Relaxed crystal structures

Au2AgGa (P63/mmc), relaxed in r2SCAN:
{"group": "P6_3/mmc", "cell": {"a": 3.023, "c": 17.433}, "sites": [["Au", "4f", "1/3", "2/3", 0.6329], ["Ag", "2a", 0, 0, 0], ["Ga", "2c", "1/3", "2/3", 0.25]]}

Au2AgGa (Pnma), relaxed in r2SCAN:
{"group": "Pnma", "cell": {"a": 6.652, "b": 7.091, "c": 5.969}, "sites": [["Au", "8d", 0.2113, 0.0427, 0.2952], ["Ag", "4c", 0.0032, 0.25, 0.938], ["Ga", "4c", 0.9367, 0.25, 0.491]]}

Au2AgGa (Pmmn), relaxed in r2SCAN:
{"group": "Pmmn", "origin": 2, "cell": {"a": 5.928, "b": 4.528, "c": 5.117}, "sites": [["Au", "4f", -0.0051, 0.25, 0.8248], ["Ag", "2b", 0.25, 0.75, 0.6546], ["Ga", "2a", 0.25, 0.25, 0.2879]]}

Au2AgGa (P-4m2), relaxed in r2SCAN:
{"group": "P-4m2", "cell": {"a": 4.172, "c": 73.873}, "sites": [["Ga", "1a", 0, 0, 0], ["Ga", "1b", 0.5, 0.5, 0], ["Ga", "2e", 0, 0, 0.0435], ["Ga", "2f", 0.5, 0.5, 0.0435], ["Ga", "2e", 0, 0, 0.0869], ["Ga", "2f", 0.5, 0.5, 0.087], ["Ga", "2e", 0, 0, 0.1303], ["Ga", "2f", 0.5, 0.5, 0.1304], ["Ga", "2e", 0, 0, 0.1741], ["Ga", "2f", 0.5, 0.5, 0.174], ["Au", "2g", 0, 0.5, 0.0217], ["Au", "2g", 0, 0.5, 0.9347], ["Au", "2g", 0, 0.5, 0.1088], ["Au", "2g", 0, 0.5, 0.848], ["Au", "2g", 0, 0.5, 0.1966], ["Au", "2g", 0, 0.5, 0.7982], ["Au", "2e", 0, 0, 0.228], ["Ag", "2f", 0.5, 0.5, 0.2278], ["Au", "2g", 0, 0.5, 0.2551], ["Au", "2g", 0, 0.5, 0.7449], ["Au", "2e", 0, 0, 0.2822], ["Ag", "2f", 0.5, 0.5, 0.2823], ["Au", "2g", 0, 0.5, 0.3095], ["Au", "2g", 0, 0.5, 0.6904], ["Ag", "2e", 0, 0, 0.3367], ["Ag", "2f", 0.5, 0.5, 0.3368], ["Au", "2g", 0, 0.5, 0.364], ["Au", "2g", 0, 0.5, 0.636], ["Ag", "2e", 0, 0, 0.3912], ["Ag", "2f", 0.5, 0.5, 0.3912], ["Au", "2g", 0, 0.5, 0.4184], ["Au", "2g", 0, 0.5, 0.5816], ["Ag", "2e", 0, 0, 0.4456], ["Ag", "2f", 0.5, 0.5, 0.4456], ["Au", "2g", 0, 0.5, 0.4728], ["Au", "2g", 0, 0.5, 0.5272], ["Ag", "1d", 0, 0, 0.5], ["Ag", "1c", 0.5, 0.5, 0.5]]}

Au2AgGa (P1), relaxed in r2SCAN:
{"group": "P1", "cell": {"a": 6.297, "b": 6.419, "c": 34.999, "alpha": 89.55, "beta": 89.82, "gamma": 90.2}, "sites": [["Au", "1a", 0.01, 0.184, 0.0246], ["Au", "1a", 0.5106, 0.3049, 0.0247], ["Ga", "1a", 0.1877, 0.5624, 0.0248], ["Ga", "1a", 0.6856, 0.9254, 0.0246], ["Au", "1a", 0.9992, 0.8024, 0.0749], ["Au", "1a", 0.5007, 0.6811, 0.0751], ["Ga", "1a", 0.8234, 0.4209, 0.0755], ["Ga", "1a", 0.3236, 0.0594, 0.0751], ["Au", "1a", 0.0131, 0.1789, 0.1259], ["Au", "1a", 0.5039, 0.2988, 0.1253], ["Ga", "1a", 0.1798, 0.5611, 0.1257], ["Ga", "1a", 0.6882, 0.9223, 0.1256], ["Au", "1a", 1.0036, 0.7933, 0.1782], ["Au", "1a", 0.4876, 0.6781, 0.1739], ["Ga", "1a", 0.8209, 0.422, 0.1758], ["Ga", "1a", 0.3244, 0.0628, 0.179], ["Au", "1a", 0.0019, 0.1698, 0.2236], ["Au", "1a", 0.5206, 0.313, 0.2242], ["Ga", "1a", 0.1685, 0.5566, 0.2326], ["Ga", "1a", 0.6786, 0.8935, 0.225], ["Au", "1a", 0.2639, 0.2459, 0.2898], ["Au", "1a", 0.4773, 0.6594, 0.28], ["Au", "1a", 0.6684, 0.0592, 0.2902], ["Au", "1a", 0.8633, 0.4515, 0.2855], ["Au", "1a", 0.0673, 0.8488, 0.2833], ["Ag", "1a", 0.7656, 0.7477, 0.3466], ["Ag", "1a", 0.5632, 0.3549, 0.3479], ["Ag", "1a", 0.365, 0.9446, 0.3477], ["Ag", "1a", 0.165, 0.5542, 0.3465], ["Ag", "1a", 0.967, 0.1493, 0.3487], ["Au", "1a", 0.2638, 0.2483, 0.4086], ["Au", "1a", 0.4638, 0.6478, 0.4084], ["Au", "1a", 0.6637, 0.0473, 0.4085], ["Au", "1a", 0.8638, 0.4487, 0.4084], ["Au", "1a", 0.0639, 0.8466, 0.4086], ["Ag", "1a", 0.7625, 0.7456, 0.4695], ["Ag", "1a", 0.5627, 0.3454, 0.4695], ["Ag", "1a", 0.3626, 0.9456, 0.4694], ["Ag", "1a", 0.1625, 0.545, 0.4695], ["Ag", "1a", 0.9623, 0.1454, 0.4695], ["Au", "1a", 0.2614, 0.2429, 0.5304], ["Au", "1a", 0.4611, 0.6433, 0.5304], ["Au", "1a", 0.6611, 0.043, 0.5305], ["Au", "1a", 0.8613, 0.4433, 0.5303], ["Au", "1a", 0.0614, 0.8428, 0.5304], ["Ag", "1a", 0.7595, 0.7402, 0.5914], ["Ag", "1a", 0.5601, 0.3408, 0.5913], ["Ag", "1a", 0.3602, 0.9411, 0.5916], ["Ag", "1a", 0.1597, 0.5402, 0.5914], ["Ag", "1a", 0.9604, 0.1411, 0.5911], ["Au", "1a", 0.2578, 0.2403, 0.6528], ["Au", "1a", 0.4588, 0.6344, 0.6519], ["Au", "1a", 0.6609, 0.0427, 0.6522], ["Au", "1a", 0.8597, 0.4351, 0.6529], ["Au", "1a", 0.0566, 0.8391, 0.6514], ["Ag", "1a", 0.7605, 0.742, 0.7105], ["Ag", "1a", 0.5489, 0.3301, 0.7162], ["Ag", "1a", 0.3554, 0.9294, 0.7095], ["Ag", "1a", 0.1601, 0.5373, 0.7153], ["Ag", "1a", 0.9591, 0.1427, 0.717], ["Au", "1a", 1.0207, 0.8196, 0.7754], ["Au", "1a", 0.4883, 0.6735, 0.7732], ["Ga", "1a", 0.8391, 0.4393, 0.7694], ["Ga", "1a", 0.3259, 0.1079, 0.7738], ["Au", "1a", 0.0065, 0.1956, 0.8224], ["Au", "1a", 0.5288, 0.3111, 0.8247], ["Ga", "1a", 0.1942, 0.5652, 0.824], ["Ga", "1a", 0.6888, 0.9243, 0.8185], ["Au", "1a", 0.9997, 0.812, 0.8732], ["Au", "1a", 0.5087, 0.693, 0.873], ["Ga", "1a", 0.8318, 0.4314, 0.8742], ["Ga", "1a", 0.3253, 0.068, 0.873], ["Au", "1a", 0.0154, 0.1883, 0.9245], ["Au", "1a", 0.5118, 0.3096, 0.9236], ["Ga", "1a", 0.1897, 0.5708, 0.9236], ["Ga", "1a", 0.6896, 0.9316, 0.9236], ["Au", "1a", 1.0025, 0.8067, 0.9747], ["Au", "1a", 0.5023, 0.6863, 0.9739], ["Ga", "1a", 0.8251, 0.4283, 0.9742], ["Ga", "1a", 0.3274, 0.0652, 0.9743]]}

Au2AgGa (Pmc21), relaxed in r2SCAN:
{"group": "Pmc2_1", "cell": {"a": 3.916, "b": 61.721, "c": 5.868}, "sites": [["Au", "2a", 0, 0.006, 0.5099], ["Ga", "2b", 0.5, 0.0161, 0.8231], ["Ga", "2a", 0, 0.0345, 0.1848], ["Au", "2b", 0.5, 0.0446, 0.498], ["Au", "2b", 0.5, 0.0565, 0.9979], ["Ga", "2a", 0, 0.0667, 0.6858], ["Ga", "2b", 0.5, 0.085, 0.3222], ["Au", "2a", 0, 0.0954, 0.0102], ["Au", "2a", 0, 0.107, 0.5095], ["Ga", "2b", 0.5, 0.1173, 0.8195], ["Ga", "2a", 0, 0.1358, 0.1861], ["Au", "2b", 0.5, 0.146, 0.4953], ["Au", "2b", 0.5, 0.1576, 0.9944], ["Ga", "2a", 0, 0.1677, 0.6916], ["Ga", "2b", 0.5, 0.1866, 0.3118], ["Au", "2a", 0, 0.198, 0.005], ["Au", "2a", 0, 0.2074, 0.512], ["Ga", "2b", 0.5, 0.2206, 0.791], ["Ga", "2a", 0, 0.2373, 0.2077], ["Au", "2b", 0.5, 0.2529, 0.4989], ["Au", "2b", 0.5, 0.257, 0.998], ["Ag", "2a", 0, 0.2819, 0.2507], ["Ag", "2a", 0, 0.2797, 0.7396], ["Au", "2b", 0.5, 0.305, 0.4983], ["Au", "2b", 0.5, 0.3051, 0.992], ["Ag", "2a", 0, 0.3295, 0.2459], ["Ag", "2a", 0, 0.3294, 0.7441], ["Au", "2b", 0.5, 0.3539, 0.4951], ["Au", "2b", 0.5, 0.3538, 0.9946], ["Ag", "2a", 0, 0.3782, 0.2442], ["Ag", "2a", 0, 0.3782, 0.7454], ["Au", "2b", 0.5, 0.4025, 0.4948], ["Au", "2b", 0.5, 0.4027, 0.9948], ["Ag", "2a", 0, 0.4269, 0.245], ["Ag", "2a", 0, 0.4269, 0.7446], ["Au", "2b", 0.5, 0.4513, 0.4947], ["Au", "2b", 0.5, 0.4513, 0.9949], ["Ag", "2a", 0, 0.4757, 0.2446], ["Ag", "2a", 0, 0.4757, 0.745], ["Au", "2b", 0.5, 0.4999, 0.4948]]}

Au2AgGa (I-4), relaxed in r2SCAN:
{"group": "I-4", "cell": {"a": 10.24, "c": 5.365}, "sites": [["Ag", "8g", 0.0793, 0.1145, 0.2164], ["Au", "8g", 0.3443, 0.0525, 0.9578], ["Au", "8g", 0.1433, 0.2037, 0.7171], ["Ga", "8g", 0.3141, 0.0683, 0.4646]]}

Au3Ga (I-4), no spin, relaxed in r2SCAN:
{"group": "I-4", "cell": {"a": 11.241, "c": 4.543}, "sites": [["Au", "8g", 0.0644, 0.1189, 0.1915], ["Au", "8g", 0.3713, -0.0019, 0.9769], ["Au", "8g", 0.1717, 0.2511, 0.6612], ["Ga", "8g", 0.2652, 0.0548, 0.4736]]}

Au2AgGa (I-4), relaxed in PBEsol:
{"group": "I-4", "cell": {"a": 10.135, "c": 5.308}, "sites": [["Ag", "8g", 0.0787, 0.1155, 0.2191], ["Au", "8g", 0.349, 0.0506, 0.9537], ["Au", "8g", 0.1463, 0.2046, 0.724], ["Ga", "8g", 0.3103, 0.0671, 0.458]]}

Au2AgGa (Pmc21), relaxed in PBEsol:
{"group": "Pmc2_1", "cell": {"a": 3.926, "b": 60.238, "c": 5.82}, "sites": [["Au", "2a", 0, 0.0066, 0.514], ["Ga", "2b", 0.5, 0.0157, 0.8288], ["Ga", "2a", 0, 0.0351, 0.1798], ["Au", "2b", 0.5, 0.0443, 0.495], ["Au", "2b", 0.5, 0.0573, 0.9949], ["Ga", "2a", 0, 0.0667, 0.6806], ["Ga", "2b", 0.5, 0.086, 0.3279], ["Au", "2a", 0, 0.0954, 0.0138], ["Au", "2a", 0, 0.1082, 0.5134], ["Ga", "2b", 0.5, 0.1176, 0.8267], ["Ga", "2a", 0, 0.137, 0.1806], ["Au", "2b", 0.5, 0.1461, 0.4925], ["Au", "2b", 0.5, 0.1592, 0.993], ["Ga", "2a", 0, 0.1682, 0.6827], ["Ga", "2b", 0.5, 0.1881, 0.3224], ["Au", "2a", 0, 0.1977, 0.0099], ["Au", "2a", 0, 0.2098, 0.5182], ["Ga", "2b", 0.5, 0.2208, 0.8043], ["Ga", "2a", 0, 0.2383, 0.1968], ["Au", "2b", 0.5, 0.2533, 0.4994], ["Au", "2b", 0.5, 0.2587, 0.9981], ["Ag", "2a", 0, 0.2826, 0.2521], ["Ag", "2a", 0, 0.2804, 0.7384], ["Au", "2b", 0.5, 0.3055, 0.4988], ["Au", "2b", 0.5, 0.3062, 0.9931], ["Ag", "2a", 0, 0.3303, 0.2471], ["Ag", "2a", 0, 0.33, 0.7445], ["Au", "2b", 0.5, 0.3544, 0.4962], ["Au", "2b", 0.5, 0.3545, 0.9955], ["Ag", "2a", 0, 0.3787, 0.2455], ["Ag", "2a", 0, 0.3787, 0.7462], ["Au", "2b", 0.5, 0.4029, 0.4959], ["Au", "2b", 0.5, 0.4031, 0.9958], ["Ag", "2a", 0, 0.4272, 0.2461], ["Ag", "2a", 0, 0.4272, 0.7456], ["Au", "2b", 0.5, 0.4515, 0.4958], ["Au", "2b", 0.5, 0.4515, 0.9959], ["Ag", "2a", 0, 0.4758, 0.2457], ["Ag", "2a", 0, 0.4757, 0.746], ["Au", "2b", 0.5, 0.4999, 0.4959]]}

Au2AgGa (Pmc21), relaxed in r2SCAN:
{"group": "Pmc2_1", "cell": {"a": 4.681, "b": 5.177, "c": 5.869}, "sites": [["Au", "2a", 0, 0.0068, 0], ["Au", "2b", 0.5, 0.3133, 0.4934], ["Ag", "2a", 0, 0.492, 0.7511], ["Ga", "2b", 0.5, 0.1985, 0.0482]]}

Au2AgGa (Pmma), relaxed in PBEsol:
{"group": "Pmma", "cell": {"a": 5.613, "b": 4.655, "c": 5.218}, "sites": [["Au", "2e", 0.25, 0, 0.4941], ["Au", "2f", 0.25, 0.5, 0.8036], ["Ag", "2a", 0, 0, 0], ["Ga", "2f", 0.25, 0.5, 0.2903]]}
